Relaxed point defects in AlHf4N3 (P63/mmc)

Each is one defect in a periodic cell, named by the atoms that it adds and removes. Nearby atoms may have rearranged, and its site needn't be the most stable one. Unless it was free, the lattice is the bulk crystal's, which may come from another functional.

One interstitial Cu atom (Al14CuHf56N42), relaxed in r2SCAN with the lattice free:
113
Lattice="6.3863 5.5307 0 1.5966 -8.2961 0 0 0 -24.7582" pbc="T T T"
Hf 1.596 -6.453 -23.409
Hf 3.197 -3.701 -23.42
Hf 6.396 -3.682 -23.42
Hf 1.597 -0.928 -23.409
Hf 4.78 -0.921 -23.42
Hf 3.198 1.841 -23.409
Hf 6.387 1.841 -23.436
N 1.61 -4.638 -22.19
N 4.787 -4.615 -22.183
N 3.193 -1.842 -22.183
N 6.392 -1.848 -22.183
N 1.598 0.919 -22.171
N 4.762 0.921 -22.19
N 6.404 3.708 -22.19
Hf 1.599 -2.819 -20.918
Hf 4.791 -2.768 -20.874
Hf 6.343 0.022 -20.918
Hf 4.834 2.789 -20.918
Hf 1.602 -8.28 -20.812
Hf 3.208 -5.546 -20.812
Hf 3.176 -0.009 -20.812
Al 1.282 -6.158 -18.573
Al 6.307 -3.713 -18.573
Al 3.215 -3.609 -18.573
Al 1.498 -1.347 -18.573
Al 4.851 -0.983 -18.573
Cu 1.598 0.919 -18.573
Al 6.387 1.841 -18.573
Al 3.61 1.965 -18.573
Hf 1.602 -8.28 -16.334
Hf 3.208 -5.546 -16.334
Hf 4.791 -2.768 -16.272
Hf 3.176 -0.009 -16.334
Hf 1.599 -2.819 -16.228
Hf 6.343 0.022 -16.228
Hf 4.834 2.789 -16.228
N 1.61 -4.638 -14.956
N 4.787 -4.615 -14.964
N 3.193 -1.842 -14.964
N 6.392 -1.848 -14.964
N 1.598 0.919 -14.975
N 4.762 0.921 -14.956
N 6.404 3.708 -14.956
Hf 1.596 -6.453 -13.738
Hf 3.197 -3.701 -13.727
Hf 6.396 -3.682 -13.727
Hf 1.597 -0.928 -13.738
Hf 4.78 -0.921 -13.727
Hf 3.198 1.841 -13.738
Hf 6.387 1.841 -13.71
N 3.194 -5.537 -12.376
N 1.601 -2.765 -12.372
N 4.791 -2.768 -12.376
N 0.005 -0.001 -12.376
N 3.191 0 -12.376
N 6.388 -0.007 -12.372
N 4.787 2.764 -12.372
Hf 1.597 -4.61 -11.017
Hf 4.792 -4.612 -11.018
Hf 3.194 -1.847 -11.018
Hf 6.387 -1.846 -11.018
Hf 1.598 0.919 -11.02
Hf 4.793 0.918 -11.017
Hf 6.386 3.683 -11.017
N 1.599 -6.455 -9.783
N 3.194 -3.691 -9.782
N 6.389 -3.689 -9.782
N 1.597 -0.924 -9.783
N 4.79 -0.924 -9.782
N 3.194 1.84 -9.783
N 6.387 1.841 -9.779
Hf 3.194 -5.533 -8.474
Hf 1.598 -2.768 -8.473
Hf 4.791 -2.768 -8.476
Hf 0.001 -0.003 -8.474
Hf 3.195 -0.003 -8.474
Hf 6.387 -0.003 -8.473
Hf 4.791 2.763 -8.473
Al 1.598 -4.614 -6.194
Al 4.789 -4.61 -6.194
Al 3.197 -1.846 -6.194
Al 6.387 -1.849 -6.194
Al 1.598 0.919 -6.194
Al 4.789 0.92 -6.194
Al 6.389 3.685 -6.194
Hf 3.194 -5.533 -3.914
Hf 1.598 -2.768 -3.915
Hf 4.791 -2.768 -3.912
Hf 0.001 -0.003 -3.914
Hf 3.195 -0.003 -3.914
Hf 6.387 -0.003 -3.915
Hf 4.791 2.763 -3.915
N 1.599 -6.455 -2.605
N 3.194 -3.691 -2.606
N 6.389 -3.689 -2.606
N 1.597 -0.924 -2.605
N 4.79 -0.924 -2.606
N 3.194 1.84 -2.605
N 6.387 1.841 -2.609
Hf 1.597 -4.61 -1.371
Hf 4.792 -4.612 -1.37
Hf 3.194 -1.847 -1.37
Hf 6.387 -1.846 -1.37
Hf 1.598 0.919 -1.368
Hf 4.793 0.918 -1.371
Hf 6.386 3.683 -1.371
N 3.194 -5.537 -0.012
N 1.601 -2.765 -0.016
N 4.791 -2.768 -0.011
N 0.005 -0.001 -0.012
N 3.191 0 -0.012
N 6.388 -0.007 -0.016
N 4.787 2.764 -0.016
